Relaxed structures from a DFT study of a proton bound to O at the 180° domain wall on (100) in polar orthorhombic (Pca21) Hf0.5Zr0.5O2

They can include metastable forms and reference structures, such as a clean host or a free molecule. Learned potentials proposed many of the starting structures, and made any amorphous part.

The defect with the wall at one place (HHf32O128Zr32, charge +1), relaxed in r2SCAN+rVV10:
193
Lattice="5.0629 5.039 0 -5.0629 5.039 0 0.1845 -0.3159 42.0486" pbc="T T T"
O -1.252 3.91 0.126
O 3.811 3.91 0.126
O -3.833 6.141 0.478
O 1.23 6.142 0.478
Hf -0.179 2.447 1.161
Hf -0.18 7.486 1.161
Zr -2.668 4.79 1.478
Zr 2.395 4.791 1.478
O -1.002 5.883 2.12
O 4.06 5.883 2.12
O 1.118 3.401 2.485
O 1.117 8.439 2.485
O -1.411 3.44 2.738
O -1.411 8.479 2.738
O -3.478 5.788 3.207
O 1.585 5.788 3.207
Hf -0.161 4.771 3.787
Hf -0.161 9.81 3.787
Zr 2.389 2.396 4.101
Zr 2.389 7.435 4.101
O -0.885 1.386 4.694
O -0.885 6.424 4.694
O 1.119 3.767 5.129
O 1.119 8.807 5.129
O -1.395 3.764 5.358
O 3.668 3.764 5.357
O -3.405 6.443 5.864
O 1.657 6.443 5.864
Hf -0.145 2.399 6.41
Hf -0.145 7.438 6.41
Zr -2.668 4.753 6.729
Zr 2.395 4.754 6.729
O -0.848 5.753 7.301
O 4.215 5.752 7.301
O 1.136 3.368 7.769
O 1.136 8.407 7.769
O -1.383 3.371 7.983
O -1.383 8.41 7.982
O -3.391 5.719 8.502
O 1.673 5.719 8.502
Hf -0.127 4.717 9.032
Hf -0.127 9.756 9.032
Zr 2.405 2.371 9.354
Zr 2.405 7.41 9.354
O -0.85 1.345 9.934
O -0.849 6.384 9.934
O 1.138 3.728 10.4
O 1.138 8.768 10.4
O -1.373 3.72 10.623
O 3.69 3.72 10.623
O -3.393 6.402 11.11
O 1.67 6.402 11.11
Hf -0.122 2.342 11.659
Hf -0.122 7.381 11.659
Zr -2.657 4.721 11.978
Zr 2.406 4.721 11.979
O -0.884 5.735 12.591
O 4.18 5.735 12.591
O 1.153 3.339 13.018
O 1.153 8.378 13.019
O -1.361 3.327 13.264
O -1.361 8.366 13.265
O -3.494 5.754 13.682
O 1.568 5.755 13.682
Hf -0.081 4.657 14.285
Hf -0.081 9.697 14.285
Zr 2.421 2.316 14.599
Zr 2.421 7.356 14.599
O -1.233 5.988 15.289
O 3.829 5.988 15.289
O -3.738 3.775 15.648
O 1.325 3.774 15.647
O -1.169 3.517 15.895
O -1.168 8.556 15.896
O 1.393 1.309 16.271
O 1.393 6.348 16.272
Zr -2.265 4.978 16.909
Zr 2.797 4.979 16.909
Hf 0.232 2.64 17.228
Hf 0.232 7.679 17.228
O -1.411 1.536 17.877
O -1.41 6.575 17.875
O -3.547 3.962 18.283
O 1.516 3.963 18.28
O -0.998 3.962 18.521
O 4.063 3.96 18.522
O 1.033 1.561 18.974
O 1.033 6.603 18.977
Zr -2.25 2.569 19.529
Zr 2.811 2.57 19.528
Hf -4.785 4.94 19.855
Hf 0.278 4.947 19.857
O -1.522 5.925 20.441
O 3.544 5.924 20.444
O -3.532 3.571 20.935
O 1.531 3.575 20.923
O -0.983 3.552 21.128
O -0.977 8.588 21.14
O 0.993 0.891 21.63
O 0.986 5.936 21.647
Zr -2.248 4.925 22.147
Zr 2.819 4.923 22.156
Hf 0.282 2.572 22.469
Hf 0.282 7.622 22.498
O -1.537 1.587 23.045
O -1.526 6.624 23.044
O -3.516 3.925 23.591
O 1.538 3.917 23.553
O -0.978 3.936 23.732
O 4.087 3.945 23.765
O 0.968 1.572 24.272
O 0.982 6.596 24.327
Zr -2.226 2.548 24.793
Zr 2.824 2.548 24.791
Hf 0.278 4.855 25.05
Hf -4.747 4.894 25.112
O -1.551 5.867 25.64
O 3.51 5.875 25.669
O -3.491 3.501 26.247
O 1.578 3.582 26.198
O -0.934 3.543 26.368
O -0.925 8.562 26.372
O 0.975 0.843 26.893
O 0.899 5.866 26.973
Zr -2.213 4.928 27.427
Zr 2.95 4.875 27.436
H 0.593 5.306 27.71
Hf 0.319 2.552 27.765
Hf 0.323 7.74 27.836
O -1.525 1.596 28.265
O -1.506 6.648 28.267
O 1.579 3.977 28.795
O -3.468 3.984 28.875
O -0.92 3.951 28.985
O 4.142 3.956 29.001
O 1.004 1.589 29.516
O 0.999 6.611 29.491
Zr 2.857 2.539 30.085
Zr -2.189 2.561 30.082
Hf 0.335 4.905 30.436
Hf -4.716 4.925 30.451
O -1.504 5.877 30.9
O 3.567 5.883 30.899
O 1.593 3.527 31.45
O -3.467 3.521 31.466
O -0.918 3.533 31.631
O -0.92 8.572 31.627
O 1.043 0.864 32.139
O 1.033 5.9 32.13
Zr -2.189 4.883 32.728
Zr 2.869 4.889 32.717
Hf 0.34 7.586 33.046
Hf 0.34 2.547 33.052
O -1.478 1.558 33.527
O -1.48 6.596 33.527
O -3.466 3.906 34.083
O 1.597 3.905 34.078
O -0.921 3.895 34.272
O 4.141 3.897 34.269
O 1.048 6.558 34.747
O 1.046 1.521 34.751
Zr -2.186 2.514 35.349
Zr 2.879 2.517 35.346
Hf -4.71 4.867 35.667
Hf 0.354 4.869 35.667
O -1.457 5.855 36.169
O 3.605 5.854 36.17
O -3.459 3.495 36.699
O 1.605 3.496 36.697
O -0.909 3.501 36.916
O -0.909 8.54 36.915
O 1.09 0.842 37.349
O 1.091 5.881 37.349
Zr -2.183 4.867 37.977
Zr 2.88 4.866 37.977
Hf 0.367 2.491 38.29
Hf 0.367 7.53 38.29
O -1.385 1.482 38.828
O -1.385 6.521 38.828
O -3.446 3.83 39.314
O 1.617 3.83 39.313
O -0.91 3.863 39.563
O 4.152 3.863 39.563
O 1.209 1.38 39.918
O 1.209 6.419 39.918
Zr -2.192 2.479 40.598
Zr 2.871 2.479 40.598
Hf -4.677 4.821 40.914
Hf 0.385 4.821 40.914
O -1.022 1.129 41.558
O -1.022 6.168 41.558
O 1.461 3.356 41.923
O 1.461 8.395 41.923

The defect with the wall at one place (HHf32O128Zr32, charge +1), relaxed in r2SCAN+rVV10:
193
Lattice="5.0629 5.039 0 -5.0629 5.039 0 0.1845 -0.3159 42.0486" pbc="T T T"
O -1.277 3.885 0.13
O 3.786 3.885 0.13
O -3.854 6.132 0.472
O 1.209 6.132 0.472
Hf -0.175 2.458 1.143
Hf -0.175 7.497 1.143
Zr -2.665 4.815 1.444
Zr 2.398 4.815 1.444
O -1.014 5.918 2.132
O 4.048 5.918 2.132
O 1.111 3.453 2.482
O 1.111 8.492 2.481
O -1.41 3.48 2.741
O -1.409 8.519 2.742
O -3.478 5.847 3.207
O 1.585 5.847 3.207
Hf -0.168 4.841 3.761
Hf 4.895 4.841 3.762
Zr 2.382 2.462 4.074
Zr 2.382 7.502 4.073
O -0.883 1.465 4.699
O -0.882 6.503 4.7
O 1.118 3.852 5.128
O 1.118 8.89 5.127
O -1.403 3.858 5.351
O 3.661 3.858 5.352
O -3.407 6.544 5.877
O 1.655 6.544 5.877
Hf -0.146 2.509 6.383
Hf -0.145 7.548 6.383
Zr -2.668 4.855 6.704
Zr 2.395 4.855 6.703
O -0.85 0.831 7.299
O -0.85 5.87 7.301
O 1.124 3.501 7.776
O 1.125 8.539 7.773
O -1.39 3.491 7.972
O -1.388 8.532 7.973
O 1.687 5.848 8.521
O -3.375 5.851 8.521
Hf -0.137 4.873 9.004
Hf 4.927 4.872 9.003
Zr 2.397 2.526 9.329
Zr 2.398 7.558 9.331
O -0.821 1.527 9.918
O -0.827 6.565 9.921
O -3.93 3.898 10.402
O 1.133 3.905 10.415
O -1.385 3.907 10.586
O 3.674 3.911 10.597
O 1.7 1.572 11.155
O 1.705 6.601 11.168
Hf -0.126 2.545 11.619
Hf -0.129 7.585 11.627
Zr -2.652 4.902 11.938
Zr 2.41 4.888 11.966
O -0.824 0.862 12.543
O -0.81 5.897 12.544
O 1.141 8.578 13.018
O 1.133 3.531 13.058
O -1.373 3.533 13.194
O 3.687 3.521 13.224
O -3.338 5.86 13.783
O 1.712 5.879 13.836
Hf -0.13 4.904 14.268
Hf 4.942 4.901 14.261
Zr -2.63 2.592 14.515
Zr 2.391 2.555 14.578
O -0.787 1.568 15.143
O -0.789 6.598 15.173
O -3.942 3.884 15.66
O 1.125 3.959 15.712
O -1.399 3.909 15.832
O 3.656 3.933 15.833
O 1.731 1.605 16.4
O 1.792 6.655 16.473
Hf -0.13 2.539 16.897
Hf -0.219 7.632 16.901
Zr -2.653 4.921 17.233
H 2.122 7.207 17.205
Zr 2.399 4.76 17.305
O -0.825 0.836 17.771
O -0.8 5.89 17.77
O 1.123 3.469 18.339
O 1.14 8.518 18.259
O -1.393 3.514 18.45
O 3.671 3.506 18.462
O -3.349 5.847 19.017
O 1.719 5.863 18.992
Hf -0.134 4.89 19.548
Hf 4.942 4.908 19.55
Zr 2.395 2.523 19.925
Zr 2.41 7.585 19.913
O -0.804 1.555 20.411
O -0.815 6.588 20.411
O -3.92 3.939 20.913
O 1.141 3.945 20.927
O -1.376 3.92 21.099
O 3.688 3.921 21.093
O 1.694 1.581 21.642
O 1.701 6.622 21.632
Hf -0.117 2.588 22.197
Hf -0.114 7.621 22.186
Zr -2.642 4.918 22.524
Zr 2.42 4.918 22.518
O -0.822 0.899 23.047
O -0.822 5.937 23.047
O 1.156 3.55 23.544
O 1.156 8.589 23.539
O -1.357 3.575 23.748
O 3.706 3.573 23.744
O -3.369 5.923 24.236
O 1.693 5.924 24.233
Hf -0.103 4.949 24.819
Hf 4.958 4.947 24.817
Zr -2.639 2.567 25.146
Zr 2.424 2.569 25.145
O -0.86 1.563 25.705
O -0.86 6.603 25.705
O -3.89 3.959 26.154
O 1.173 3.961 26.155
O -1.341 3.962 26.395
O 3.721 3.962 26.394
O 1.584 1.536 26.8
O 1.583 6.574 26.8
Hf -0.058 2.64 27.446
Hf -0.058 7.68 27.446
Zr -2.623 4.978 27.763
Zr 2.44 4.978 27.764
O -1.219 1.308 28.405
O -1.219 6.347 28.405
O 1.343 3.517 28.78
O 1.344 8.556 28.779
O -1.15 3.774 29.031
O 3.913 3.774 29.031
O -3.654 5.987 29.387
O 1.409 5.987 29.387
Zr -2.247 2.315 30.075
Zr -2.247 7.354 30.075
Hf 0.257 4.657 30.389
Hf 0.257 9.696 30.389
O -1.389 5.757 30.997
O 3.674 5.758 30.997
O 1.536 3.327 31.41
O 1.536 8.366 31.409
O -0.978 3.341 31.663
O -0.978 8.38 31.663
O 1.064 0.697 32.082
O 1.065 5.736 32.082
Zr -2.23 4.723 32.697
Zr 2.832 4.723 32.698
Hf 0.3 2.34 33.014
Hf 0.3 7.379 33.014
O -1.484 6.395 33.574
O 3.579 6.395 33.574
O -3.514 3.716 34.049
O 1.549 3.716 34.049
O -0.962 3.724 34.286
O 4.1 3.725 34.286
O 1.041 1.338 34.733
O 1.041 6.377 34.733
Zr -2.228 2.369 35.326
Zr -2.228 7.408 35.326
Hf -4.753 4.716 35.64
Hf 0.309 4.716 35.64
O -1.471 5.733 36.193
O 3.592 5.733 36.193
O -3.498 3.379 36.686
O 1.565 3.379 36.686
O -0.955 3.375 36.928
O -0.955 8.414 36.928
O 1.058 0.73 37.349
O 1.059 5.769 37.348
Zr -2.214 4.769 37.954
Zr 2.849 4.769 37.954
Hf 0.335 2.388 38.265
Hf 0.335 7.427 38.265
O -1.41 1.376 38.858
O -1.41 6.415 38.857
O -3.487 3.743 39.303
O 1.576 3.744 39.303
O -0.945 3.777 39.569
O 4.118 3.777 39.569
O 1.182 1.311 39.924
O 1.182 6.35 39.924
Zr -2.227 2.411 40.583
Zr 2.836 2.411 40.583
Hf -4.722 4.769 40.884
Hf 0.341 4.769 40.884
O -1.044 1.093 41.589
O -1.043 6.132 41.588
O 1.441 3.343 41.918
O 1.441 8.382 41.917

The defect with the wall at one place (HHf32O128Zr32, charge +1), relaxed in r2SCAN+rVV10:
193
Lattice="5.0629 5.039 0 -5.0629 5.039 0 0.1845 -0.3159 42.0486" pbc="T T T"
O -1.255 3.903 0.127
O 3.808 3.903 0.127
O -3.836 6.133 0.483
O 1.227 6.133 0.483
Hf -0.181 2.439 1.152
Hf -0.181 7.478 1.152
Zr -2.669 4.782 1.468
Zr 2.394 4.783 1.468
O -1.005 5.878 2.124
O 4.058 5.878 2.124
O 1.116 3.395 2.484
O 1.116 8.434 2.485
O -1.412 3.433 2.738
O -1.412 8.472 2.738
O -3.478 5.78 3.211
O 1.585 5.78 3.211
Hf -0.162 4.765 3.777
Hf -0.161 9.804 3.777
Zr 2.388 2.39 4.09
Zr 2.388 7.428 4.09
O -0.887 1.377 4.698
O -0.887 6.416 4.698
O 1.118 3.759 5.128
O 1.118 8.798 5.129
O -1.396 3.758 5.357
O 3.666 3.758 5.357
O -3.406 6.437 5.868
O 1.657 6.437 5.868
Hf -0.145 2.391 6.4
Hf -0.146 7.43 6.4
Zr -2.67 4.746 6.718
Zr 2.393 4.746 6.718
O -0.85 5.746 7.304
O 4.213 5.746 7.304
O 1.134 3.363 7.769
O 1.134 8.401 7.77
O -1.385 3.362 7.982
O -1.385 8.401 7.982
O -3.392 5.711 8.505
O 1.672 5.711 8.505
Hf -0.129 4.711 9.022
Hf -0.129 9.75 9.022
Zr 2.403 2.365 9.343
Zr 2.402 7.404 9.342
O -0.854 1.335 9.937
O -0.851 6.376 9.937
O 1.135 3.72 10.398
O 1.134 8.759 10.401
O -1.376 3.714 10.621
O 3.687 3.714 10.623
O -3.394 6.395 11.113
O 1.669 6.397 11.115
Hf -0.125 2.334 11.648
Hf -0.125 7.373 11.649
Zr -2.661 4.712 11.967
Zr 2.404 4.715 11.967
O -0.886 5.728 12.593
O 4.179 5.727 12.595
O 1.151 3.333 13.014
O 1.149 8.371 13.023
O -1.366 3.315 13.261
O -1.363 8.36 13.264
O -3.494 5.746 13.685
O 1.569 5.746 13.692
Hf -0.085 4.648 14.271
Hf -0.083 9.692 14.277
Zr 2.423 2.311 14.584
Zr 2.416 7.351 14.594
O -1.233 5.98 15.288
O 3.832 5.985 15.296
O 1.325 3.764 15.638
O -3.739 3.769 15.656
O -1.172 3.509 15.884
O -1.164 8.547 15.897
O 1.395 1.299 16.27
O 1.391 6.346 16.298
Zr -2.265 4.975 16.891
Zr 2.8 4.973 16.902
Hf 0.225 2.623 17.203
Hf 0.227 7.682 17.236
O -1.419 1.533 17.882
O -1.403 6.567 17.878
O -3.547 3.965 18.302
O 1.502 3.96 18.26
O -1.007 3.952 18.491
O 4.058 3.963 18.526
O 1.018 1.579 18.977
O 1.026 6.609 19.045
Zr -2.242 2.573 19.539
Zr 2.806 2.57 19.537
Hf 0.249 4.907 19.787
Hf -4.772 4.944 19.854
O -1.542 5.919 20.418
O 3.521 5.927 20.447
O 1.556 3.631 20.921
O -3.514 3.547 20.978
O -0.954 3.585 21.122
O -0.946 8.603 21.127
O 0.975 0.896 21.624
O 0.895 5.912 21.713
Zr 2.93 4.91 22.188
Zr -2.231 4.964 22.179
H 0.57 5.353 22.442
Hf 0.297 2.589 22.51
Hf 0.303 7.778 22.581
O -1.537 1.629 23.021
O -1.515 6.68 23.023
O 1.557 4.007 23.536
O -3.49 4.018 23.618
O -0.941 3.986 23.737
O 4.121 3.992 23.751
O 0.983 6.644 24.237
O 0.989 1.621 24.26
Zr -2.208 2.595 24.831
Zr 2.837 2.572 24.833
Hf 0.314 4.941 25.184
Hf -4.736 4.961 25.199
O -1.524 5.911 25.649
O 3.547 5.918 25.648
O -3.487 3.558 26.214
O 1.573 3.564 26.197
O -0.937 3.567 26.378
O -0.94 8.606 26.373
O 1.02 0.9 26.889
O 1.011 5.935 26.881
Zr -2.208 4.917 27.476
Zr 2.85 4.923 27.464
Hf 0.319 2.584 27.8
Hf 0.32 7.623 27.795
O -1.506 1.598 28.269
O -1.507 6.636 28.269
O -3.485 3.942 28.835
O 1.578 3.941 28.829
O -0.939 3.935 29.011
O 4.123 3.937 29.008
O 1.013 1.561 29.509
O 1.015 6.598 29.505
Zr -2.205 2.549 30.091
Zr 2.859 2.552 30.088
Hf -4.734 4.902 30.418
Hf 0.33 4.904 30.419
O -1.501 5.874 30.899
O 3.561 5.873 30.9
O -3.481 3.521 31.455
O 1.582 3.522 31.453
O -0.93 3.526 31.64
O -0.93 8.565 31.639
O 1.031 0.855 32.132
O 1.032 5.895 32.132
Zr -2.202 4.884 32.712
Zr 2.861 4.883 32.713
Hf 0.334 2.538 33.039
Hf 0.334 7.578 33.039
O -1.483 1.548 33.531
O -1.483 6.587 33.531
O -3.472 3.895 34.078
O 1.591 3.894 34.078
O -0.929 3.889 34.274
O 4.134 3.89 34.274
O 1.043 1.511 34.751
O 1.044 6.55 34.751
Zr -2.19 2.508 35.338
Zr 2.872 2.508 35.338
Hf -4.715 4.86 35.657
Hf 0.348 4.86 35.657
O -1.46 5.85 36.174
O 3.603 5.85 36.174
O -3.463 3.49 36.697
O 1.6 3.49 36.697
O -0.914 3.493 36.918
O -0.914 8.532 36.918
O 1.087 0.834 37.352
O 1.087 5.873 37.352
Zr -2.186 4.861 37.967
Zr 2.877 4.861 37.966
Hf 0.364 2.486 38.28
Hf 0.364 7.524 38.28
O -1.386 1.474 38.833
O -1.386 6.512 38.833
O -3.449 3.821 39.313
O 1.614 3.821 39.313
O -0.914 3.856 39.564
O 4.149 3.856 39.564
O 1.206 1.374 39.923
O 1.206 6.413 39.923
Zr -2.193 2.47 40.588
Zr 2.87 2.47 40.588
Hf -4.68 4.813 40.905
Hf 0.383 4.813 40.904
O -1.025 1.12 41.563
O -1.025 6.159 41.563
O 1.458 3.349 41.923
O 1.458 8.388 41.923

The defect with the wall at one place (HHf32O128Zr32, charge +1), relaxed in r2SCAN+rVV10:
193
Lattice="5.0629 5.039 0 -5.0629 5.039 0 0.1845 -0.3159 42.0486" pbc="T T T"
O -1.263 3.897 0.128
O 3.8 3.897 0.128
O -3.842 6.142 0.469
O 1.221 6.142 0.469
Hf -0.169 2.463 1.154
Hf -0.169 7.502 1.154
Zr -2.661 4.817 1.46
Zr 2.402 4.818 1.46
O -1.005 5.915 2.123
O 4.058 5.916 2.123
O 1.116 3.45 2.482
O 1.116 8.489 2.482
O -1.406 3.48 2.74
O -1.406 8.519 2.74
O -3.474 5.845 3.201
O 1.589 5.845 3.202
Hf -0.165 4.838 3.773
Hf 4.898 4.838 3.773
Zr 2.384 2.46 4.087
Zr 2.384 7.499 4.087
O -0.881 1.462 4.693
O -0.881 6.5 4.693
O 1.12 3.849 5.126
O 1.12 8.888 5.126
O -1.401 3.85 5.352
O 3.662 3.85 5.352
O -3.408 6.536 5.869
O 1.654 6.536 5.869
Hf -0.145 2.502 6.396
Hf -0.145 7.541 6.395
Zr -2.669 4.848 6.715
Zr 2.394 4.848 6.715
O -0.852 5.862 7.296
O 4.211 5.861 7.295
O 1.126 3.487 7.77
O 1.126 8.526 7.771
O -1.388 3.486 7.975
O -1.388 8.525 7.975
O -3.384 5.84 8.508
O 1.681 5.84 8.508
Hf -0.137 4.86 9.015
Hf 4.925 4.86 9.015
Zr 2.397 2.505 9.341
Zr 2.397 7.544 9.341
O -0.838 1.506 9.921
O -0.837 6.545 9.921
O -3.93 3.886 10.401
O 1.133 3.886 10.4
O -1.384 3.887 10.601
O 3.678 3.887 10.602
O -3.381 6.579 11.136
O 1.681 6.58 11.137
Hf -0.128 2.532 11.64
Hf -0.129 7.571 11.639
Zr -2.662 4.876 11.96
Zr 2.401 4.878 11.961
O -0.846 0.862 12.556
O -0.848 5.902 12.557
O 1.132 3.521 13.025
O 1.131 8.558 13.03
O -1.381 3.521 13.242
O 3.685 3.525 13.242
O -3.393 5.877 13.74
O 1.671 5.879 13.745
Hf -0.128 4.902 14.266
Hf 4.938 4.901 14.264
Zr 2.403 2.526 14.583
Zr 2.396 7.566 14.588
O -0.891 1.505 15.213
O -0.879 6.555 15.213
O 1.145 3.9 15.638
O -3.921 3.901 15.651
O -1.371 3.918 15.875
O 3.692 3.92 15.89
O 1.571 1.485 16.303
O 1.568 6.526 16.334
Hf -0.091 2.571 16.873
Hf -0.093 7.619 16.9
Zr -2.652 4.921 17.208
Zr 2.421 4.918 17.216
O -1.228 1.238 17.917
O -1.222 6.269 17.91
O 1.317 3.454 18.253
O 1.327 8.492 18.291
O -1.174 3.702 18.485
O 3.894 3.709 18.524
O -3.668 5.924 18.896
O 1.403 5.913 18.974
Zr -2.246 2.249 19.53
Zr -2.261 7.286 19.538
Hf 0.202 4.541 19.781
Hf 0.252 9.613 19.846
O -1.41 5.68 20.476
O 3.648 5.682 20.505
O 1.548 3.303 20.899
O 1.536 8.253 20.952
O -0.966 3.284 21.132
O -0.955 8.303 21.143
O -4.03 5.649 21.592
O 0.947 5.617 21.701
Zr 2.94 4.634 22.188
Zr -2.219 4.692 22.174
H 0.587 5.053 22.41
Hf 0.304 2.28 22.502
Hf 0.308 7.473 22.585
O -1.49 6.385 23.049
O 3.55 6.373 23.047
O 1.56 3.72 23.522
O -3.488 3.739 23.602
O -0.933 3.708 23.74
O -0.935 8.753 23.754
O 1.01 1.343 24.249
O 1.008 6.371 24.237
Zr -2.204 2.348 24.834
Zr -2.227 7.363 24.837
Hf -4.737 4.704 25.198
Hf 0.311 4.686 25.181
O -1.515 5.669 25.656
O 3.559 5.677 25.656
O 1.573 3.329 26.194
O 1.577 8.363 26.212
O -0.941 3.332 26.383
O -0.944 8.369 26.377
O -4.045 5.713 26.884
O 1.007 5.707 26.88
Zr -2.206 4.705 27.476
Zr 2.852 4.71 27.464
Hf 0.319 2.363 27.8
Hf 0.32 7.401 27.794
O -1.51 6.427 28.274
O 3.554 6.427 28.274
O -3.49 3.739 28.833
O 1.573 3.738 28.827
O -0.939 3.733 29.013
O -0.94 8.775 29.008
O 1.017 1.365 29.51
O 1.018 6.403 29.508
Zr -2.212 2.371 30.093
Zr -2.21 7.412 30.09
Hf -4.741 4.717 30.419
Hf 0.322 4.719 30.42
O -1.503 5.701 30.9
O 3.56 5.7 30.901
O 1.579 3.357 31.455
O 1.579 8.395 31.457
O -0.939 3.361 31.642
O -0.939 8.399 31.641
O 1.02 0.697 32.133
O 1.021 5.737 32.133
Zr -2.205 4.741 32.712
Zr 2.858 4.74 32.713
Hf 0.329 2.388 33.039
Hf 0.329 7.428 33.04
O -1.494 1.411 33.534
O -1.494 6.45 33.534
O -3.482 3.765 34.077
O 1.58 3.765 34.077
O -0.934 3.76 34.275
O 4.129 3.761 34.275
O 1.04 1.389 34.753
O 1.04 6.427 34.753
Zr -2.203 2.401 35.338
Zr -2.204 7.44 35.338
Hf -4.727 4.747 35.659
Hf 0.336 4.747 35.659
O -1.466 5.75 36.175
O 3.597 5.75 36.175
O -3.472 3.396 36.698
O 1.591 3.396 36.698
O -0.929 3.4 36.921
O -0.929 8.439 36.92
O 1.07 0.747 37.354
O 1.07 5.787 37.354
Zr -2.194 4.788 37.967
Zr 2.869 4.788 37.967
Hf 0.355 2.41 38.281
Hf 0.355 7.449 38.281
O -1.4 1.404 38.843
O -1.4 6.443 38.843
O -3.467 3.769 39.309
O 1.596 3.769 39.309
O -0.926 3.797 39.566
O 4.137 3.797 39.566
O 1.196 1.331 39.923
O 1.195 6.371 39.923
Zr -2.213 2.431 40.594
Zr 2.85 2.431 40.594
Hf -4.704 4.785 40.9
Hf 0.359 4.785 40.9
O -1.03 1.107 41.577
O -1.03 6.146 41.576
O 1.454 3.351 41.921
O 1.454 8.39 41.921

The defect with the wall at one place (HHf32O128Zr32, charge +1), relaxed in r2SCAN+rVV10:
193
Lattice="5.0629 5.039 0 -5.0629 5.039 0 0.1845 -0.3159 42.0486" pbc="T T T"
O -1.267 3.902 0.125
O 3.796 3.902 0.125
O -3.847 6.132 0.483
O 1.216 6.132 0.483
Hf -0.192 2.438 1.147
Hf -0.192 7.477 1.147
Zr -2.679 4.781 1.464
Zr 2.384 4.781 1.464
O -1.014 5.875 2.124
O 4.049 5.875 2.124
O 1.107 3.392 2.484
O 1.107 8.431 2.484
O -1.422 3.429 2.735
O -1.422 8.468 2.735
O -3.485 5.776 3.213
O 1.578 5.776 3.213
Hf -0.17 4.762 3.772
Hf -0.17 9.801 3.772
Zr 2.381 2.386 4.085
Zr 2.381 7.425 4.085
O -0.892 1.375 4.695
O -0.892 6.414 4.695
O 1.11 3.755 5.129
O 1.11 8.794 5.129
O -1.404 3.756 5.351
O 3.659 3.756 5.352
O -3.407 6.435 5.871
O 1.656 6.435 5.871
Hf -0.152 2.387 6.394
Hf -0.152 7.426 6.394
Zr -2.675 4.74 6.713
Zr 2.388 4.74 6.713
O -0.846 5.735 7.296
O 4.217 5.734 7.296
O 1.128 3.356 7.772
O 1.128 8.395 7.771
O -1.392 3.352 7.97
O -1.392 8.391 7.971
O -3.383 5.699 8.514
O 1.68 5.699 8.514
Hf -0.134 4.705 9.012
Hf -0.134 9.744 9.013
Zr 2.402 2.36 9.339
Zr 2.402 7.399 9.338
O -0.834 1.347 9.917
O -0.833 6.386 9.916
O 1.132 3.718 10.406
O 1.132 8.756 10.405
O -1.379 3.72 10.596
O 3.683 3.718 10.598
O -3.363 6.406 11.143
O 1.698 6.405 11.143
Hf -0.127 2.34 11.635
Hf -0.127 7.377 11.633
Zr -2.656 4.694 11.961
Zr 2.406 4.694 11.962
O -0.82 5.689 12.547
O 4.247 5.686 12.545
O 1.146 3.306 13.033
O 1.144 8.346 13.03
O -1.373 3.302 13.22
O -1.371 8.346 13.227
O -3.363 5.649 13.77
O 1.7 5.648 13.769
Hf -0.115 4.658 14.26
Hf -0.112 9.694 14.256
Zr 2.422 2.319 14.582
Zr 2.409 7.356 14.577
O -0.837 1.28 15.18
O -0.82 6.332 15.185
O 1.149 3.671 15.66
O 1.139 8.7 15.657
O -1.368 3.669 15.848
O 3.699 3.657 15.883
O -3.377 6.345 16.362
O 1.705 6.354 16.384
Hf -0.112 2.273 16.857
Hf -0.106 7.313 16.903
Zr -2.664 4.661 17.193
Zr 2.437 4.666 17.225
O -0.871 5.645 17.823
O 4.235 5.659 17.844
O 1.178 3.254 18.268
O 1.157 8.335 18.284
O -1.367 3.214 18.45
O -1.335 8.309 18.54
O -3.419 5.677 18.972
O 1.556 5.705 18.953
Hf -0.085 4.514 19.44
Hf -0.053 9.661 19.556
Zr 2.435 7.332 19.812
Zr 2.466 2.268 19.867
O -1.095 5.95 20.545
O 3.781 5.933 20.518
O 1.355 3.742 20.89
O -3.7 3.702 20.952
O -1.143 3.483 21.084
H 0.373 6.016 21.148
O -1.126 8.536 21.175
O 1.418 1.266 21.524
O 1.251 6.279 21.552
Zr 2.827 4.92 22.199
Zr -2.207 4.961 22.183
Hf 0.246 2.619 22.492
Hf 0.247 7.804 22.631
O -1.499 1.578 23.049
O -1.408 6.608 23.116
O 1.518 3.982 23.524
O -3.522 4.056 23.59
O -0.976 3.963 23.743
O 4.063 4.004 23.786
O 0.978 1.607 24.224
O 1.029 6.657 24.234
Zr -2.223 2.594 24.839
Zr 2.795 2.571 24.841
Hf 0.284 4.972 25.147
Hf -4.765 4.98 25.201
O -1.534 5.924 25.669
O 3.547 5.944 25.677
O -3.513 3.578 26.203
O 1.539 3.593 26.178
O -0.96 3.583 26.381
O -0.971 8.617 26.386
O 1.017 0.93 26.874
O 0.991 5.954 26.865
Zr -2.228 4.926 27.474
Zr 2.818 4.934 27.464
Hf 0.291 2.598 27.794
Hf 0.293 7.631 27.79
O -1.525 1.604 28.275
O -1.524 6.64 28.278
O -3.512 3.947 28.83
O 1.55 3.945 28.824
O -0.966 3.942 29.016
O 4.095 3.945 29.014
O 0.991 1.566 29.505
O 0.997 6.6 29.501
Zr -2.23 2.555 30.089
Zr 2.834 2.557 30.086
Hf -4.759 4.91 30.414
Hf 0.305 4.912 30.417
O -1.522 5.883 30.904
O 3.54 5.883 30.904
O -3.505 3.53 31.453
O 1.558 3.531 31.451
O -0.954 3.533 31.642
O -0.954 8.571 31.641
O 1.011 0.863 32.132
O 1.011 5.903 32.132
Zr -2.225 4.891 32.711
Zr 2.839 4.89 32.711
Hf 0.312 2.545 33.036
Hf 0.312 7.585 33.037
O -1.503 1.552 33.533
O -1.503 6.591 33.534
O -3.493 3.899 34.078
O 1.57 3.899 34.077
O -0.95 3.895 34.276
O 4.113 3.895 34.276
O 1.024 1.516 34.752
O 1.024 6.555 34.751
Zr -2.21 2.512 35.336
Zr 2.853 2.511 35.336
Hf -4.733 4.864 35.655
Hf 0.329 4.864 35.655
O -1.478 5.855 36.176
O 3.585 5.855 36.176
O -3.481 3.495 36.697
O 1.582 3.495 36.697
O -0.932 3.497 36.919
O -0.932 8.535 36.919
O 1.07 0.837 37.353
O 1.07 5.876 37.353
Zr -2.203 4.864 37.964
Zr 2.86 4.865 37.964
Hf 0.348 2.489 38.278
Hf 0.348 7.528 38.278
O -1.4 1.475 38.835
O -1.4 6.514 38.835
O -3.463 3.822 39.313
O 1.6 3.822 39.313
O -0.928 3.859 39.564
O 4.134 3.859 39.564
O 1.192 1.376 39.923
O 1.192 6.415 39.923
Zr -2.206 2.47 40.585
Zr 2.857 2.47 40.585
Hf -4.693 4.813 40.902
Hf 0.37 4.813 40.902
O -1.038 1.12 41.565
O -1.038 6.159 41.565
O 1.445 3.349 41.923
O 1.445 8.388 41.923
